Relaxed surfaces of TaCuSi (P4/nmm)

Miller indices refer to the conventional cell with roughly a = 3.5 Å, c = 6.6 Å. A slab's termination, or an adsorbate's site, needn't be the most stable one. Unless it was free, the lattice is the bulk crystal's, which may come from another functional.

A (111) slab (10 Cu, 10 Si and 10 Ta atoms), relaxed in r2SCAN:
30
Lattice="5.0172 0 0 2.5086 7.0275 0 0 0 25.4883" pbc="T T F"
Si 5.017 0.252 7.377
Ta 2.509 0.861 7.99
Cu 3.787 5.33 7.978
Cu 6.248 5.33 7.978
Si 2.509 3.385 8.356
Ta 5.017 2.561 8.494
Si 5.017 6.212 9.836
Ta 5.017 0.033 10.116
Cu 3.733 4.33 10.354
Cu 6.301 4.33 10.354
Ta 2.509 1.691 10.685
Si 5.017 2.452 11.03
Si 2.509 5.361 12.133
Ta 5.017 6.133 12.47
Cu 1.255 3.446 12.744
Cu 3.762 3.446 12.744
Ta 5.017 0.758 13.018
Si 2.509 1.53 13.355
Si 5.017 4.439 14.459
Ta 2.509 5.2 14.804
Cu 1.284 2.561 15.134
Cu 3.733 2.561 15.134
Ta 5.017 6.858 15.372
Si 5.017 0.679 15.653
Ta 5.017 4.33 16.994
Si 2.509 3.506 17.132
Cu 1.23 1.561 17.51
Cu 3.787 1.561 17.51
Ta 2.509 6.03 17.498
Si 5.017 6.639 18.112

A (001) slab (4 Cu, 4 Si and 4 Ta atoms), relaxed in r2SCAN with the first 5 atoms held:
12
Lattice="3.5477 0 0 0 3.5477 0 0 0 26.4486" pbc="T T F"
Ta 0.887 0.887 11.622
Si 2.661 2.661 12.434
Cu 2.661 0.887 14.014
Cu 0.887 2.661 14.014
Si 0.887 0.887 15.595
Cu 2.661 0.887 7.506
Cu 0.887 2.661 7.506
Si 0.887 0.887 9.026
Ta 2.661 2.661 9.817
Ta 2.661 2.661 16.403
Ta 0.887 0.887 18.187
Si 2.661 2.661 19.033

A (110) slab (20 Cu, 20 Si and 20 Ta atoms), relaxed in r2SCAN:
60
Lattice="5.0172 0 0 0 13.1289 0 0 0 27.443" pbc="T T F"
Cu 1.254 0 7.488
Cu 3.763 0 7.488
Si 0 1.727 8.34
Si 2.509 11.402 8.34
Si 2.509 4.933 8.606
Si 0 8.196 8.606
Ta 2.509 2.397 8.798
Ta 0 10.732 8.798
Ta 0 4.157 8.945
Ta 2.509 8.972 8.945
Cu 1.254 6.564 9.803
Cu 3.763 6.564 9.803
Cu 1.254 0 9.904
Cu 3.763 0 9.904
Ta 0 2.449 11.136
Ta 2.509 10.68 11.136
Si 2.509 1.555 11.187
Ta 2.509 4.168 11.247
Ta 0 8.961 11.247
Si 0 11.574 11.187
Si 0 5.065 11.271
Si 2.509 8.064 11.271
Cu 1.254 0 12.435
Cu 3.763 0 12.435
Cu 1.254 6.564 12.511
Cu 3.763 6.564 12.511
Si 0 1.602 13.665
Ta 2.509 2.389 13.669
Ta 0 10.74 13.669
Si 2.509 11.527 13.665
Ta 0 4.176 13.774
Si 2.509 4.962 13.778
Si 0 8.167 13.778
Ta 2.509 8.953 13.774
Cu 1.254 0 14.932
Cu 3.763 0 14.932
Cu 1.254 6.564 15.008
Cu 3.763 6.564 15.008
Si 2.509 1.499 16.172
Ta 0 2.397 16.196
Ta 2.509 10.732 16.196
Si 0 11.63 16.172
Ta 2.509 4.115 16.307
Si 0 5.009 16.256
Si 2.509 8.12 16.256
Ta 0 9.014 16.307
Cu 1.254 6.564 17.539
Cu 3.763 6.564 17.539
Cu 1.254 0 17.64
Cu 3.763 0 17.64
Ta 2.509 2.408 18.498
Ta 0 10.721 18.498
Ta 0 4.167 18.645
Ta 2.509 8.962 18.645
Si 0 1.632 18.837
Si 2.509 11.497 18.837
Si 2.509 4.838 19.103
Si 0 8.291 19.103
Cu 1.254 6.564 19.955
Cu 3.763 6.564 19.955

A (112) slab (12 Cu, 12 Si and 12 Ta atoms), relaxed in r2SCAN:
36
Lattice="5.0172 0 0 0 8.2622 0 0 0 26.9325" pbc="T T F"
Si 4.956 7.481 7.378
Cu 0.67 5.316 7.758
Ta 2.452 7.762 8.184
Ta 0.027 0.989 9.171
Si 2.548 1.769 9.267
Cu 3.866 3.711 9.346
Cu 1.232 3.646 9.427
Si 2.507 5.581 9.406
Ta 4.984 6.33 10.013
Ta 2.506 7.76 10.982
Cu 1.28 2.165 11.441
Cu 3.74 2.173 11.433
Si 5.014 4.151 11.429
Si 5.016 0.158 11.551
Ta 2.5 4.828 11.949
Ta 0.005 6.247 12.99
Si 2.506 2.652 13.424
Cu 1.257 0.644 13.467
Cu 3.76 0.647 13.466
Si 2.511 6.901 13.509
Ta 5.012 3.307 13.942
Ta 2.517 4.725 14.984
Si 0.001 1.133 15.381
Si 0.004 5.403 15.503
Cu 1.277 7.38 15.499
Cu 3.737 7.389 15.491
Ta 2.511 1.793 15.95
Ta 0.033 3.223 16.92
Si 2.51 3.973 17.527
Cu 3.785 5.908 17.505
Cu 1.152 5.842 17.587
Si 2.469 7.785 17.666
Ta 4.99 0.302 17.761
Ta 2.566 1.791 18.748
Cu 4.347 4.237 19.174
Si 0.061 2.072 19.554

A (110) slab (20 Cu, 20 Si and 20 Ta atoms), relaxed in r2SCAN:
60
Lattice="5.0172 0 0 0 13.1289 0 0 0 27.443" pbc="T T F"
Si 2.509 1.609 7.346
Si 0 4.956 7.346
Ta 0 2.426 7.705
Ta 2.509 4.139 7.705
Cu 1.233 0.029 8.623
Cu 3.784 0.029 8.623
Cu 1.275 6.536 8.623
Cu 3.742 6.536 8.623
Si 0 8.226 9.657
Si 2.509 11.468 9.657
Si 0 1.51 10.029
Ta 2.509 2.421 10.002
Ta 0 4.144 10.002
Si 2.509 5.055 10.029
Ta 2.509 8.945 10.075
Ta 0 10.748 10.075
Cu 1.222 6.615 11.188
Cu 3.795 6.615 11.188
Cu 1.286 13.079 11.188
Cu 3.731 13.079 11.188
Ta 0 8.962 12.414
Ta 2.509 10.732 12.414
Si 2.509 1.569 12.478
Ta 0 2.411 12.503
Ta 2.509 4.154 12.503
Si 0 4.995 12.478
Si 2.509 8.129 12.476
Si 0 11.564 12.476
Cu 1.254 0 13.721
Cu 3.763 0 13.721
Cu 1.254 6.564 13.721
Cu 3.763 6.564 13.721
Ta 2.509 8.975 14.94
Ta 0 10.718 14.94
Si 0 1.565 14.967
Ta 2.509 2.397 15.029
Ta 0 4.167 15.029
Si 2.509 5 14.967
Si 0 8.134 14.965
Si 2.509 11.56 14.965
Cu 1.286 0.05 16.255
Cu 3.731 0.05 16.255
Cu 1.222 6.514 16.255
Cu 3.795 6.514 16.255
Ta 0 2.381 17.368
Ta 2.509 4.184 17.368
Si 2.509 8.074 17.414
Ta 0 8.985 17.441
Ta 2.509 10.708 17.441
Si 0 11.619 17.414
Si 2.509 1.661 17.786
Si 0 4.903 17.786
Cu 1.275 6.593 18.819
Cu 3.742 6.593 18.819
Cu 1.233 13.1 18.819
Cu 3.784 13.1 18.819
Ta 2.509 8.99 19.738
Ta 0 10.703 19.738
Si 0 8.173 20.097
Si 2.509 11.52 20.097
